Relaxed structures: P63/mmc YCuO2(11-20) on Pmc21 AlInN2(010) [wurtzite (10-10)]

1 cell of YCuO2(11-20) on 4 of AlInN2(010), with [1-100] along [10-1]; the film is strained by +4.5% and −2.3% in the plane and −0.7% along its normal. The learned potential PET-MAD placed the film on the substrate, for up to three pairs of terminations. DFT then relaxed up to 6 Å on each side of the interface, with the rest of the substrate held and the rest of the film rigid, and the same atoms of each slab alone.

The interface (32 Al, 22 Cu, 32 In, 64 N, 44 O and 22 Y atoms), relaxed in r2SCAN+rVV10:
216
Lattice="3.288 5.3682 0 -9.8641 5.3682 0 0 0 53.76" pbc="T T F"
N -3.288 3.134 6.802
N 0 3.134 6.802
N -6.576 8.502 6.802
N -3.288 8.502 6.802
In -6.578 5.17 6.961
In -3.29 5.17 6.961
In -0.002 5.17 6.961
In -6.578 10.538 6.961
Al -1.644 2.661 7.585
Al -8.22 8.029 7.585
Al -4.932 8.029 7.585
Al -1.644 8.029 7.585
N -8.222 6.151 7.824
N -4.934 6.151 7.824
N -1.646 6.151 7.824
N 1.642 6.151 7.824
N -4.933 3.475 9.35
N -1.645 3.475 9.35
N 1.643 3.475 9.35
N -4.933 8.843 9.35
Al -8.22 5.346 9.565
Al -4.932 5.346 9.565
Al -1.644 5.346 9.565
Al 1.644 5.346 9.565
N -0.001 0.509 10.381
In -3.289 2.694 10.445
In -0.001 2.694 10.445
N -6.577 5.878 10.381
N -3.289 5.878 10.381
N -0.001 5.878 10.381
In -6.577 8.062 10.445
In -3.289 8.062 10.445
In -6.576 5.364 12.476
In -3.288 5.364 12.476
In 0 5.364 12.476
In -6.576 10.732 12.476
N -3.288 3.183 12.555
N 0 3.183 12.555
N -6.576 8.551 12.555
N -3.288 8.551 12.555
Al -1.644 2.673 13.419
Al -8.22 8.041 13.419
Al -4.932 8.041 13.419
Al -1.644 8.041 13.419
N -8.22 6.165 13.571
N -4.932 6.164 13.571
N -1.644 6.164 13.571
N 1.644 6.164 13.571
N -4.932 3.48 15.115
N -1.644 3.48 15.115
N 1.644 3.48 15.115
N -4.932 8.849 15.115
Al -8.22 5.357 15.267
Al -4.932 5.357 15.267
Al -1.644 5.357 15.267
Al 1.644 5.357 15.267
N 0 0.499 16.131
N -6.576 5.867 16.131
N -3.288 5.867 16.131
N 0 5.867 16.131
In -3.288 2.68 16.21
In 0 2.68 16.21
In -6.576 8.048 16.21
In -3.288 8.048 16.21
In -6.576 5.364 18.238
In -3.288 5.364 18.238
In 0 5.364 18.238
In -6.576 10.732 18.238
N -3.288 3.183 18.317
N 0 3.183 18.317
N -6.576 8.551 18.317
N -3.288 8.551 18.317
Al -1.644 2.673 19.181
Al -8.22 8.041 19.181
Al -4.932 8.041 19.181
Al -1.644 8.041 19.181
N -8.22 6.165 19.333
N -4.932 6.164 19.333
N -1.644 6.164 19.333
N 1.644 6.164 19.333
N -4.932 3.48 20.877
N -1.644 3.48 20.877
N 1.644 3.48 20.877
N -4.932 8.849 20.877
Al -8.22 5.357 21.029
Al -4.932 5.357 21.029
Al -1.644 5.357 21.029
Al 1.644 5.357 21.029
N 0 0.499 21.893
N -6.576 5.867 21.893
N -3.288 5.867 21.893
N 0 5.867 21.893
In -3.288 2.68 21.972
In 0 2.68 21.972
In -6.576 8.048 21.972
In -3.288 8.048 21.972
In -6.579 5.358 23.978
In -3.311 5.373 24.024
In -0.017 5.392 24.036
In 3.287 5.367 23.995
N -3.306 3.181 24.085
N 0.029 3.209 24.071
N -3.306 8.548 24.069
N -6.547 8.563 24.054
Al -1.612 2.674 24.87
Al -8.168 8.048 24.916
Al -1.693 8.041 24.922
N -8.207 6.171 25.048
Al -4.941 8.035 24.955
N -4.972 6.153 25.114
N -1.683 6.165 25.147
N 1.655 6.181 25.082
N -1.669 3.449 26.598
N 1.767 3.503 26.59
N -4.971 3.456 26.675
N -4.885 8.851 26.651
Al -8.194 5.385 26.755
Al -5.049 5.375 26.844
Al 1.724 5.359 26.829
Al -1.736 5.299 26.892
In -3.282 2.331 27.309
N 0.061 0.591 27.637
In 0.068 2.755 27.584
N 0.001 5.692 27.589
N -3.419 5.741 27.72
In -3.288 7.871 27.721
N -6.67 5.918 27.798
In -6.526 8.089 27.813
O 1.073 2.911 29.584
Y -3.965 4.362 29.708
Y -8.66 5.987 29.673
O -5.908 9.099 29.687
O -2.464 8.223 29.759
Cu -0.447 3.853 29.978
O -1.924 4.813 30.095
Cu -4.216 8.577 30.133
O -0.426 0.602 31.234
Cu -1.911 1.677 31.227
O -3.49 2.597 31.27
Y -2.001 6.589 31.327
Y -7.444 9.081 31.304
O -4.148 5.537 31.474
O -7.484 6.78 31.452
Cu -5.797 6.21 31.566
Cu -4.241 8.722 32.964
O -5.895 9.494 33.038
O 1.148 3.364 33.114
Y -3.882 3.881 33.099
Cu -0.414 4.236 33.105
O -1.959 5.14 33.148
Y -8.952 6.441 33.092
O -2.564 8.009 33.055
O -0.467 0.779 34.834
Cu -2.075 1.597 34.831
O -3.689 2.404 34.831
O -4.287 5.278 34.832
Cu -5.902 6.081 34.831
Y -2.342 6.524 34.831
O -7.513 6.895 34.833
Y -7.276 9.205 34.832
O 1.177 3.464 36.581
Y -3.986 3.84 36.579
Cu -0.431 4.281 36.579
O -2.045 5.088 36.579
Y -8.92 6.521 36.58
O -2.643 7.962 36.58
Cu -4.258 8.765 36.579
O -5.869 9.579 36.58
O -0.467 0.779 38.329
Cu -2.075 1.597 38.327
O -3.689 2.404 38.327
O -4.287 5.278 38.327
Cu -5.902 6.081 38.326
Y -2.342 6.524 38.327
O -7.513 6.895 38.328
Y -7.276 9.205 38.328
O 1.177 3.464 40.077
Y -3.986 3.84 40.074
Cu -0.431 4.281 40.074
O -2.045 5.088 40.074
Y -8.92 6.521 40.075
O -2.643 7.962 40.075
Cu -4.258 8.765 40.074
O -5.869 9.579 40.076
O -0.467 0.779 41.824
Cu -2.075 1.597 41.822
O -3.689 2.404 41.822
O -4.287 5.278 41.823
Cu -5.902 6.081 41.822
Y -2.342 6.524 41.822
O -7.513 6.895 41.823
Y -7.276 9.205 41.823
Y -3.989 3.839 43.519
Y -8.921 6.522 43.52
O 1.18 3.456 43.576
Cu -0.433 4.281 43.586
O -2.05 5.101 43.578
O -2.641 7.946 43.578
Cu -4.256 8.769 43.585
O -5.872 9.588 43.576
Cu -2.043 1.652 45.244
Cu -5.939 6.025 45.25
O -0.469 0.795 45.296
O -3.665 2.418 45.295
O -4.317 5.256 45.301
O -7.514 6.882 45.296
Y -2.346 6.52 45.425
Y -7.274 9.206 45.429
Y -3.988 3.834 46.878
Cu -0.544 4.108 46.88
Y -8.923 6.524 46.877
Cu -4.142 8.948 46.879
O 1.063 3.319 46.956
O -2.13 4.935 46.972
O -2.564 8.108 46.972
O -5.753 9.729 46.96

The strained slab of P63/mmc YCuO2(11-20) alone (22 Cu, 44 O and 22 Y atoms), relaxed in r2SCAN+rVV10:
88
Lattice="3.288 5.3682 0 -9.8641 5.3682 0 0 0 30.72" pbc="T T F"
O 1.061 3.317 6.731
O -2.131 4.929 6.725
O -2.567 8.116 6.725
O -5.758 9.73 6.731
Y -3.994 3.841 6.811
Cu -0.548 4.098 6.782
Y -8.927 6.523 6.816
Cu -4.148 8.95 6.782
Y -2.348 6.523 8.26
Y -7.28 9.207 8.259
O -0.473 0.794 8.394
Cu -2.038 1.665 8.43
O -3.665 2.419 8.388
O -4.32 5.262 8.389
Cu -5.949 6.012 8.429
O -7.514 6.883 8.393
O 1.177 3.455 10.113
Cu -0.439 4.272 10.093
O -2.051 5.097 10.107
O -2.644 7.951 10.108
Cu -4.255 8.775 10.093
O -5.872 9.59 10.112
Y -3.992 3.841 10.166
Y -8.925 6.522 10.168
O -0.469 0.779 11.867
Cu -2.078 1.596 11.864
O -3.692 2.404 11.864
O -4.29 5.278 11.865
Cu -5.905 6.081 11.864
Y -2.345 6.524 11.864
O -7.516 6.895 11.866
Y -7.278 9.204 11.865
O 1.174 3.463 13.614
Y -3.989 3.84 13.612
Cu -0.434 4.28 13.612
O -2.048 5.088 13.612
Y -8.922 6.52 13.613
O -2.646 7.962 13.613
Cu -4.261 8.765 13.612
O -5.872 9.579 13.613
O -0.469 0.779 15.362
Cu -2.078 1.596 15.36
O -3.692 2.404 15.36
O -4.29 5.278 15.36
Cu -5.905 6.081 15.359
Y -2.345 6.524 15.36
O -7.516 6.895 15.361
Y -7.278 9.204 15.361
O 1.174 3.463 17.11
Y -3.989 3.84 17.107
Cu -0.434 4.28 17.107
O -2.048 5.088 17.107
Y -8.922 6.52 17.108
O -2.646 7.962 17.108
Cu -4.261 8.765 17.107
O -5.872 9.579 17.109
O -0.469 0.779 18.857
Cu -2.078 1.596 18.855
O -3.692 2.404 18.855
O -4.29 5.278 18.856
Cu -5.905 6.081 18.855
Y -2.345 6.524 18.855
O -7.516 6.895 18.856
Y -7.278 9.204 18.856
O 1.178 3.456 20.609
Y -3.991 3.839 20.552
Cu -0.436 4.281 20.619
O -2.053 5.101 20.611
Y -8.924 6.522 20.553
O -2.644 7.946 20.611
Cu -4.258 8.768 20.618
O -5.875 9.588 20.609
O -0.472 0.795 22.329
Cu -2.046 1.652 22.277
O -3.668 2.418 22.328
O -4.32 5.255 22.334
Cu -5.942 6.025 22.283
O -7.516 6.882 22.329
Y -2.348 6.52 22.458
Y -7.277 9.206 22.462
Y -3.991 3.833 23.91
Cu -0.547 4.107 23.913
Y -8.926 6.523 23.91
Cu -4.145 8.948 23.912
O 1.06 3.319 23.989
O -2.132 4.935 24.005
O -2.566 8.107 24.005
O -5.756 9.729 23.993
